Relaxed structures: Im-3m W(110) on I4/mcm Ni2B(110)

8 cells of W(110) on 4 of Ni2B(110), with [3-31] along [1-10]; the film is strained by +4.1% and −0.6% in the plane and −1.2% along its normal. The learned potential PET-MAD placed the film on the substrate, for up to three pairs of terminations. DFT then relaxed up to 6 Å on each side of the interface, with the rest of the substrate held and the rest of the film rigid, and the same atoms of each slab alone.

The interface (B32Ni64W48), relaxed in r2SCAN+rVV10:
144
Lattice="-5.9624 3.593 0 -4.3303 -7.1859 0 0 0 40.32" pbc="T T F"
Ni -4.74 -4.495 7.408
Ni -6.639 -0.902 7.408
Ni -2.575 -0.902 7.408
Ni -4.474 2.691 7.408
B -3.785 -6.281 7.906
B -6.775 -4.502 7.905
B -5.683 -2.688 7.906
B -1.619 -2.688 7.906
B -8.673 -0.909 7.905
B -4.609 -0.909 7.905
B -3.518 0.905 7.906
B -6.508 2.684 7.905
Ni -7.718 -2.7 8.393
Ni -3.654 -2.7 8.393
Ni -5.553 0.893 8.393
Ni -1.489 0.893 8.393
Ni -3.735 -5.098 9.647
Ni -5.746 -3.887 9.639
Ni -5.633 -1.505 9.647
Ni -1.57 -1.505 9.647
Ni -7.645 -0.294 9.639
Ni -3.581 -0.294 9.639
Ni -3.468 2.088 9.647
Ni -5.48 3.299 9.639
Ni -7.719 -2.695 10.784
Ni -3.655 -2.695 10.784
Ni -5.554 0.898 10.784
Ni -1.49 0.898 10.784
B -3.791 -6.29 11.365
B -6.77 -4.491 11.365
B -2.706 -4.491 11.365
B -5.689 -2.697 11.365
B -1.626 -2.697 11.365
B -4.605 -0.898 11.365
B -0.541 -0.898 11.365
B -3.524 0.896 11.365
Ni -4.738 -4.491 11.928
Ni -6.637 -0.898 11.928
Ni -2.573 -0.898 11.928
Ni -4.472 2.695 11.928
Ni -6.716 -3.3 13.1
Ni -2.652 -3.3 13.1
Ni -8.723 -2.09 13.1
Ni -4.66 -2.09 13.1
Ni -4.551 0.293 13.1
Ni -0.487 0.293 13.1
Ni -6.558 1.503 13.1
Ni -2.494 1.503 13.1
Ni -4.738 -4.491 14.272
Ni -6.637 -0.898 14.272
Ni -2.573 -0.898 14.272
Ni -4.472 2.695 14.272
B -3.789 -6.288 14.84
B -6.77 -4.491 14.84
B -2.706 -4.491 14.84
B -5.688 -2.695 14.84
B -1.624 -2.695 14.84
B -4.605 -0.898 14.84
B -0.541 -0.898 14.84
B -3.522 0.898 14.84
Ni -7.714 -2.696 15.396
Ni -3.656 -2.695 15.417
Ni -5.56 0.899 15.395
Ni -1.49 0.898 15.421
Ni -3.723 -5.09 16.586
Ni -9.799 -3.884 16.579
Ni -5.723 -3.912 16.582
Ni -5.644 -1.517 16.584
Ni -1.589 -1.48 16.58
Ni -7.631 -0.281 16.584
Ni -3.589 -0.302 16.584
Ni -3.474 2.085 16.578
Ni -7.663 -2.735 17.707
Ni -5.609 0.936 17.703
Ni -3.659 -2.697 17.772
Ni -1.488 0.895 17.787
B -6.775 -4.58 18.292
B -9.711 -2.675 18.286
B -5.688 -2.744 18.319
B -1.624 -2.646 18.312
B -8.653 -0.892 18.285
B -4.624 -0.908 18.283
B -0.535 -0.818 18.293
B -3.561 0.876 18.28
Ni -6.638 -0.896 19.026
Ni -4.471 2.692 18.999
Ni -4.678 -4.502 19.074
Ni -2.634 -0.894 19.067
Ni -8.507 -2.135 19.875
Ni -4.762 0.34 19.87
Ni -6.698 -3.502 19.978
Ni -2.595 -3.308 20.023
Ni -4.724 -2.076 20.032
Ni -6.578 1.692 19.977
Ni -4.673 -6.71 20.089
Ni -2.634 1.306 20.083
W -4.475 2.667 21.783
W -5.959 -4.928 22.047
W -6.421 -2.233 22.029
W -1.362 -0.51 22.042
W -4.033 -0.052 22.047
W -6.863 0.385 22.02
W -3.29 -5.398 22.053
W -3.664 -2.729 22.147
W -4.432 -6.562 24.206
W -7.638 -3.396 24.183
W -5.261 -1.146 24.245
W -8.023 -0.706 24.246
W -2.892 1.116 24.205
W -5.647 1.544 24.178
W -4.862 -3.84 24.26
W -2.46 -1.606 24.256
W -6.033 -4.971 26.419
W -3.661 -2.722 26.435
W -6.444 -2.276 26.432
W -9.215 -1.83 26.427
W -1.291 -0.475 26.419
W -4.07 -0.023 26.426
W -6.841 0.423 26.431
W -4.478 2.666 26.415
W -4.438 -6.541 28.634
W -4.846 -3.846 28.634
W -7.623 -3.397 28.634
W -2.477 -1.6 28.634
W -5.254 -1.151 28.634
W -8.031 -0.702 28.634
W -2.885 1.095 28.634
W -5.662 1.544 28.634
W -6.028 -4.968 30.837
W -3.659 -2.722 30.837
W -6.436 -2.273 30.837
W -9.213 -1.824 30.837
W -1.29 -0.476 30.837
W -4.067 -0.027 30.837
W -6.844 0.422 30.837
W -4.475 2.667 30.837
W -4.434 -6.539 32.954
W -4.843 -3.844 32.954
W -7.62 -3.395 32.954
W -2.473 -1.598 32.954
W -5.251 -1.149 32.954
W -8.028 -0.7 32.954
W -2.881 1.096 32.954
W -5.659 1.545 32.954

The strained slab of Im-3m W(110) alone (W48), relaxed in r2SCAN+rVV10:
48
Lattice="-5.9624 3.593 0 -4.3303 -7.1859 0 0 0 24" pbc="T T F"
W -6.034 -4.975 6.542
W -3.664 -2.729 6.542
W -6.442 -2.28 6.542
W -9.219 -1.831 6.542
W -1.295 -0.483 6.542
W -4.072 -0.034 6.542
W -6.85 0.415 6.542
W -4.481 2.66 6.542
W -4.441 -6.547 8.676
W -4.849 -3.852 8.676
W -7.626 -3.403 8.676
W -2.48 -1.606 8.676
W -5.257 -1.157 8.676
W -8.034 -0.708 8.676
W -2.888 1.088 8.676
W -5.665 1.537 8.676
W -6.034 -4.975 10.893
W -3.665 -2.729 10.893
W -6.442 -2.28 10.893
W -9.219 -1.831 10.893
W -1.296 -0.484 10.893
W -4.073 -0.035 10.893
W -6.85 0.414 10.893
W -4.481 2.66 10.893
W -4.442 -6.547 13.103
W -4.85 -3.852 13.103
W -7.627 -3.403 13.103
W -2.481 -1.607 13.103
W -5.258 -1.157 13.103
W -8.035 -0.708 13.103
W -2.889 1.088 13.103
W -5.666 1.537 13.103
W -6.032 -4.974 15.307
W -3.663 -2.728 15.307
W -6.44 -2.279 15.307
W -9.217 -1.83 15.307
W -1.294 -0.483 15.307
W -4.071 -0.034 15.307
W -6.848 0.415 15.307
W -4.479 2.661 15.307
W -4.438 -6.545 17.423
W -4.846 -3.85 17.423
W -7.623 -3.401 17.423
W -2.477 -1.605 17.423
W -5.254 -1.156 17.423
W -8.031 -0.707 17.423
W -2.885 1.09 17.423
W -5.662 1.539 17.423

The interface (B32Ni64W48), relaxed in r2SCAN+rVV10:
144
Lattice="-5.9624 3.593 0 -4.3303 -7.1859 0 0 0 38.4" pbc="T T F"
Ni -7.795 -5.095 6.579
Ni -3.732 -5.095 6.579
Ni -5.743 -3.885 6.579
Ni -5.63 -1.502 6.579
Ni -1.567 -1.502 6.579
Ni -7.641 -0.292 6.579
Ni -3.577 -0.292 6.579
Ni -5.476 3.301 6.579
Ni -5.818 -6.287 7.516
Ni -7.717 -2.694 7.516
Ni -3.653 -2.694 7.516
Ni -5.552 0.899 7.516
B -3.789 -6.286 8.178
B -6.77 -4.49 8.179
B -2.707 -4.49 8.179
B -5.688 -2.693 8.178
B -1.624 -2.693 8.178
B -4.605 -0.897 8.179
B -0.541 -0.897 8.179
B -3.523 0.9 8.178
Ni -8.802 -4.489 8.783
Ni -4.738 -4.489 8.783
Ni -6.637 -0.896 8.783
Ni -2.573 -0.896 8.783
Ni -4.817 -6.89 9.915
Ni -6.824 -5.682 9.913
Ni -6.716 -3.297 9.915
Ni -2.652 -3.297 9.915
Ni -8.723 -2.089 9.913
Ni -4.659 -2.089 9.913
Ni -4.551 0.296 9.915
Ni -6.558 1.504 9.913
Ni -4.738 -4.491 11.089
Ni -6.637 -0.898 11.089
Ni -2.573 -0.898 11.089
Ni -4.472 2.695 11.089
B -3.789 -6.288 11.657
B -6.77 -4.491 11.657
B -2.706 -4.491 11.657
B -5.688 -2.695 11.657
B -1.624 -2.695 11.657
B -4.605 -0.898 11.657
B -0.541 -0.898 11.657
B -3.522 0.898 11.657
Ni -7.719 -2.695 12.225
Ni -3.656 -2.695 12.225
Ni -5.554 0.898 12.225
Ni -1.491 0.898 12.225
Ni -3.734 -5.096 13.397
Ni -5.742 -3.886 13.397
Ni -5.633 -1.503 13.397
Ni -1.569 -1.503 13.397
Ni -7.641 -0.293 13.397
Ni -3.577 -0.293 13.397
Ni -3.468 2.09 13.397
Ni -5.476 3.3 13.397
Ni -7.692 -2.669 14.566
Ni -3.632 -2.696 14.558
Ni -5.58 0.872 14.575
Ni -1.518 0.904 14.562
B -3.793 -6.285 15.112
B -6.764 -4.454 15.146
B -5.689 -2.685 15.134
B -8.633 -0.894 15.126
B -0.554 -0.877 15.096
B -7.6 0.856 15.143
B -4.608 -0.867 15.159
B -3.568 0.867 15.155
Ni -4.733 -4.487 15.681
Ni -2.589 -0.89 15.736
Ni -4.478 2.694 15.681
Ni -6.618 -0.911 15.87
Ni -6.85 -5.649 16.832
Ni -8.757 -2.11 16.808
Ni -4.636 -2.097 16.757
Ni -0.526 0.314 16.823
Ni -6.583 1.535 16.798
Ni -2.62 -3.363 16.894
Ni -6.689 -3.266 16.902
Ni -4.538 0.255 16.978
Ni -4.686 -4.471 17.999
Ni -4.488 2.653 18.003
Ni -2.541 -0.77 18.128
B -3.87 -6.343 18.525
B -6.835 -4.504 18.53
B -1.677 -2.602 18.459
Ni -6.067 -1.272 18.641
B -0.579 -0.783 18.624
Ni -3.693 -2.629 18.935
Ni -7.964 -2.685 19.034
B -8.315 -0.633 18.999
Ni -5.762 1.038 18.993
Ni -5.726 -6.143 19.145
B -3.527 1.133 19.099
B -4.238 -0.563 19.152
B -5.801 -3.217 19.257
W -4.074 -4.82 20.698
W -5.456 3.233 20.724
W -1.781 -2.661 20.82
W -6.972 -4.455 20.876
W -4.674 -2.143 21.031
W -7.307 -1.669 21.018
W -2.357 -0.048 20.973
W -4.957 0.52 21.107
W -5.362 -6.007 23.049
W -3.023 -3.75 23.1
W -5.782 -3.334 23.13
W -8.582 -2.85 23.078
W -6.602 2.103 23.108
W -3.401 -1.086 23.179
W -6.215 -0.59 23.196
W -3.816 1.666 23.157
W -4.189 -4.88 25.311
W -6.967 -4.426 25.317
W -1.825 -2.628 25.335
W -4.602 -2.186 25.337
W -7.388 -1.74 25.325
W -2.223 0.072 25.325
W -5.008 0.52 25.336
W -5.423 3.217 25.313
W -5.378 -5.998 27.534
W -3.009 -3.752 27.534
W -5.786 -3.303 27.534
W -8.563 -2.854 27.534
W -3.417 -1.057 27.534
W -6.194 -0.608 27.534
W -3.825 1.638 27.534
W -6.602 2.087 27.534
W -4.191 -4.874 29.738
W -6.968 -4.425 29.738
W -1.822 -2.628 29.738
W -4.599 -2.179 29.738
W -7.376 -1.73 29.738
W -2.23 0.066 29.738
W -5.007 0.516 29.738
W -5.415 3.21 29.738
W -5.375 -5.996 31.855
W -3.005 -3.75 31.855
W -5.782 -3.301 31.855
W -8.56 -2.852 31.855
W -3.413 -1.056 31.855
W -6.191 -0.606 31.855
W -3.821 1.639 31.855
W -6.599 2.088 31.855
